Relaxed structures: P63/mmc VP(10-10) on F-43m ZnSe(110)

6 cells of VP(10-10) on 5 of ZnSe(110), with [1-21-3] along [1-1-2]; the film is strained by +0.9% and −4.2% in the plane and +2.0% along its normal. The learned potential PET-MAD placed the film on the substrate, for up to three pairs of terminations. DFT then relaxed up to 6 Å on each side of the interface, with the rest of the substrate held and the rest of the film rigid, and the same atoms of each slab alone.

The interface (60 P, 50 Se, 60 V and 50 Zn atoms), relaxed in r2SCAN+rVV10:
220
Lattice="3.9914 5.6447 0 -11.9743 11.2894 0 0 0 46.08" pbc="T T F"
Se -3.995 4.357 6.695
Se -0.003 4.356 6.695
Se -7.986 10.001 6.695
Se -3.995 10.001 6.695
Se -7.986 15.646 6.695
Zn -2 3.236 7.328
Zn 1.991 3.236 7.328
Zn -5.992 8.88 7.328
Zn -2 8.881 7.328
Zn -5.992 14.525 7.328
Zn -3.991 5.633 8.764
Zn 0.001 5.633 8.764
Zn -7.982 11.277 8.764
Zn -3.991 11.277 8.764
Zn -7.982 16.922 8.764
Se -5.988 7.052 8.865
Se -1.996 7.052 8.865
Se 1.995 7.052 8.865
Se -9.979 12.697 8.865
Se -5.988 12.697 8.865
Se -3.991 4.252 10.82
Se 0.001 4.252 10.82
Se -7.982 9.897 10.82
Se -3.991 9.897 10.82
Se -7.982 15.541 10.82
Zn -1.994 2.833 10.864
Zn 1.997 2.833 10.864
Zn -5.986 8.478 10.864
Zn -1.994 8.478 10.864
Zn -5.986 14.122 10.864
Zn 0 0 12.833
Zn -3.991 5.645 12.833
Zn 0 5.645 12.833
Se -5.987 7.056 12.833
Se -1.996 7.056 12.833
Se 1.996 7.056 12.833
Zn -7.983 11.289 12.833
Zn -3.991 11.289 12.833
Se -9.979 12.701 12.833
Se -5.987 12.701 12.833
Zn -1.996 2.822 14.829
Zn 1.996 2.822 14.829
Se -3.991 4.234 14.829
Se 0 4.234 14.829
Zn -5.987 8.467 14.829
Zn -1.996 8.467 14.829
Se -7.983 9.878 14.829
Se -3.991 9.878 14.829
Zn -5.987 14.112 14.829
Se -7.983 15.523 14.829
Zn 0 0 16.825
Zn -3.991 5.645 16.825
Zn 0 5.645 16.825
Se -5.987 7.056 16.825
Se -1.996 7.056 16.825
Se 1.996 7.056 16.825
Zn -7.983 11.289 16.825
Zn -3.991 11.289 16.825
Se -9.979 12.701 16.825
Se -5.987 12.701 16.825
Zn -1.996 2.822 18.821
Zn 1.996 2.822 18.821
Se -3.991 4.234 18.821
Se 0 4.234 18.821
Zn -5.987 8.467 18.821
Zn -1.996 8.467 18.821
Se -7.983 9.878 18.821
Se -3.991 9.878 18.821
Zn -5.987 14.112 18.821
Se -7.983 15.523 18.821
Zn 0.022 5.747 20.749
Se -5.967 6.916 20.696
Zn -8.007 11.389 20.712
Zn 3.979 5.654 20.824
Zn -4.043 11.272 20.824
Se -10.014 12.744 20.789
Se -5.991 12.726 20.847
Zn -3.957 5.524 20.869
Se -2.046 7.04 20.864
Se 2.04 7.137 20.904
Zn -5.988 8.481 22.513
Se -7.98 9.817 22.538
Zn 2.006 3.004 22.69
Se -4.029 3.988 22.808
Se 0.041 4.44 22.805
Se -4.088 9.845 22.793
Se -7.935 15.542 22.832
Zn -6.002 14.09 22.904
Zn -1.85 2.848 23.037
Zn -2.178 8.328 22.973
Se -6.539 6.853 24.196
Se -9.811 12.467 24.302
Zn -7.684 11.234 24.418
Zn -4.491 5.523 24.576
Zn 0.607 5.905 24.652
Se -1.182 1.522 25.028
Se -5.953 12.833 25.04
Se -2.874 7.205 25.073
Zn -4.456 10.701 25.134
Zn -7.756 16.352 25.212
P 1.285 4.431 26.412
P -6.678 7.267 26.44
P -0.089 7.327 26.387
P -8.074 10.101 26.417
P -1.49 10.117 26.42
P -9.453 12.998 26.483
V -2.11 7.946 27.389
V -6.09 9.419 27.442
V -7.429 12.236 27.408
V -4.728 13.639 27.386
V 0.549 2.416 27.514
V -3.535 3.739 27.499
V -0.621 5.253 27.475
V -4.714 6.548 27.478
V 1.899 6.671 27.507
V -10.046 10.848 27.473
V -3.378 10.822 27.516
V -8.75 15.087 27.453
P -0.092 0.262 28.311
P -1.465 3.163 28.306
P -2.701 5.82 28.297
P -4.079 8.704 28.328
P -5.412 11.531 28.275
P -6.733 14.363 28.281
P 1.914 3.079 29.247
P -7.401 8.706 29.204
P -0.782 8.693 29.239
P -8.732 11.56 29.228
P -6.061 5.913 29.263
P 0.588 5.915 29.263
V -0.091 3.784 30.147
V -4.064 5.185 30.147
V -9.402 9.425 30.119
V -6.735 10.836 30.121
V -4.088 12.247 30.141
V -8.057 13.664 30.148
V 2.59 5.196 30.156
V -1.432 6.592 30.163
V -5.404 8.019 30.158
V 1.245 8.027 30.157
V -2.767 9.429 30.168
V -10.734 12.25 30.153
P -0.752 1.67 31.103
P -2.081 4.483 31.105
P -3.413 7.307 31.106
P -4.755 10.138 31.101
P -6.071 12.954 31.095
P -7.397 15.775 31.097
P 1.244 4.486 31.991
P -6.739 7.309 31.991
P -0.087 7.309 31.991
P -8.069 10.131 31.991
P -1.417 10.131 31.991
P -9.4 12.953 31.991
V 0.579 2.371 32.933
V -3.413 3.782 32.932
V -0.751 5.193 32.933
V -4.744 6.604 32.932
V 1.909 6.604 32.932
V -2.082 8.015 32.933
V -6.074 9.427 32.932
V -10.065 10.838 32.933
V -3.412 10.838 32.933
V -7.404 12.249 32.932
V -4.743 13.66 32.933
V -8.735 15.071 32.932
P -0.088 0.253 33.873
P -1.418 3.076 33.873
P -2.748 5.898 33.873
P -4.079 8.72 33.873
P -5.409 11.543 33.873
P -6.74 14.365 33.873
P 1.909 3.075 34.747
P -6.074 5.898 34.747
P 0.579 5.898 34.747
P -7.404 8.72 34.747
P -0.752 8.72 34.747
P -8.735 11.543 34.747
V -0.07 3.789 35.686
V -4.095 5.184 35.685
V 2.557 5.184 35.685
V -1.401 6.611 35.686
V -5.425 8.007 35.685
V 1.227 8.007 35.685
V -9.383 9.434 35.686
V -2.731 9.434 35.686
V -6.756 10.829 35.685
V -10.714 12.256 35.686
V -4.061 12.256 35.686
V -8.086 13.652 35.685
P -0.751 1.665 36.559
P -2.081 4.487 36.559
P -3.412 7.309 36.559
P -4.742 10.132 36.559
P -6.073 12.954 36.559
P -7.403 15.776 36.559
P 1.245 4.487 37.592
P -6.738 7.309 37.592
P -0.085 7.309 37.592
P -8.068 10.132 37.592
P -1.416 10.132 37.592
P -9.399 12.954 37.592
V 0.499 2.336 38.342
V -3.33 3.814 38.342
V -0.831 5.159 38.342
V -4.661 6.637 38.342
V 1.992 6.637 38.342
V -2.162 7.981 38.342
V -5.991 9.459 38.342
V -10.144 10.803 38.342
V -3.492 10.803 38.342
V -7.322 12.281 38.342
V -4.823 13.626 38.342
V -8.652 15.104 38.342
P -0.085 0.254 39.462
P -1.415 3.076 39.462
P -2.746 5.899 39.462
P -4.076 8.721 39.462
P -5.407 11.544 39.462
P -6.737 14.366 39.462

The strained slab of P63/mmc VP(10-10) alone (60 P and 60 V atoms), relaxed in r2SCAN+rVV10:
120
Lattice="3.9914 5.6447 0 -11.9743 11.2894 0 0 0 26.88" pbc="T T F"
P 1.237 4.479 6.916
P -6.746 7.301 6.916
P -0.093 7.301 6.916
P -8.076 10.123 6.916
P -1.424 10.123 6.916
P -9.407 12.946 6.916
V 0.628 2.391 7.98
V -3.475 3.744 7.98
V -0.703 5.213 7.98
V -4.806 6.567 7.98
V 1.847 6.567 7.98
V -2.033 8.035 7.98
V -6.136 9.389 7.98
V -10.016 10.857 7.98
V -3.364 10.858 7.98
V -7.467 12.211 7.98
V -4.694 13.68 7.98
V -8.797 15.034 7.98
P -0.093 0.245 8.784
P -1.424 3.067 8.784
P -2.754 5.89 8.784
P -4.085 8.712 8.784
P -5.415 11.534 8.784
P -6.746 14.357 8.784
P 1.902 3.067 9.752
P -6.08 5.89 9.752
P 0.572 5.89 9.752
P -7.411 8.712 9.752
P -0.758 8.712 9.752
P -8.741 11.535 9.752
V -0.105 3.767 10.668
V -4.073 5.19 10.668
V 2.579 5.19 10.668
V -1.435 6.59 10.668
V -5.404 8.013 10.668
V 1.249 8.013 10.668
V -9.418 9.412 10.668
V -2.766 9.412 10.668
V -6.734 10.835 10.668
V -10.749 12.234 10.668
V -4.096 12.234 10.668
V -8.065 13.657 10.668
P -0.758 1.656 11.607
P -2.089 4.479 11.607
P -3.419 7.301 11.607
P -4.75 10.123 11.607
P -6.08 12.946 11.607
P -7.411 15.768 11.607
P 1.237 4.478 12.5
P -6.746 7.301 12.5
P -0.093 7.301 12.5
P -8.076 10.123 12.5
P -1.424 10.123 12.5
P -9.407 12.945 12.5
V 0.572 2.362 13.441
V -3.42 3.774 13.441
V -0.758 5.185 13.441
V -4.75 6.596 13.441
V 1.902 6.596 13.441
V -2.089 8.007 13.441
V -6.081 9.418 13.441
V -10.072 10.83 13.441
V -3.419 10.83 13.441
V -7.411 12.241 13.441
V -4.75 13.652 13.441
V -8.742 15.063 13.441
P -0.094 0.245 14.382
P -1.425 3.067 14.382
P -2.755 5.89 14.382
P -4.086 8.712 14.382
P -5.416 11.534 14.382
P -6.747 14.357 14.382
P 1.903 3.067 15.255
P -6.08 5.89 15.255
P 0.572 5.89 15.255
P -7.411 8.712 15.255
P -0.758 8.712 15.255
P -8.741 11.534 15.255
V -0.077 3.781 16.195
V -4.102 5.176 16.194
V 2.551 5.176 16.194
V -1.407 6.603 16.195
V -5.432 7.999 16.194
V 1.22 7.999 16.194
V -9.39 9.425 16.195
V -2.738 9.425 16.195
V -6.763 10.821 16.194
V -10.721 12.248 16.195
V -4.068 12.248 16.195
V -8.093 13.643 16.194
P -0.758 1.657 17.068
P -2.088 4.479 17.068
P -3.419 7.301 17.068
P -4.749 10.124 17.068
P -6.08 12.946 17.068
P -7.41 15.768 17.068
P 1.238 4.479 18.101
P -6.745 7.301 18.101
P -0.092 7.301 18.101
P -8.075 10.123 18.101
P -1.423 10.123 18.101
P -9.406 12.946 18.101
V 0.492 2.328 18.851
V -3.337 3.806 18.851
V -0.838 5.151 18.851
V -4.668 6.628 18.851
V 1.985 6.628 18.851
V -2.169 7.973 18.851
V -5.998 9.451 18.851
V -10.151 10.795 18.851
V -3.499 10.795 18.851
V -7.329 12.273 18.851
V -4.829 13.618 18.851
V -8.659 15.095 18.851
P -0.092 0.246 19.97
P -1.422 3.068 19.97
P -2.753 5.891 19.97
P -4.083 8.713 19.97
P -5.414 11.536 19.97
P -6.744 14.358 19.97
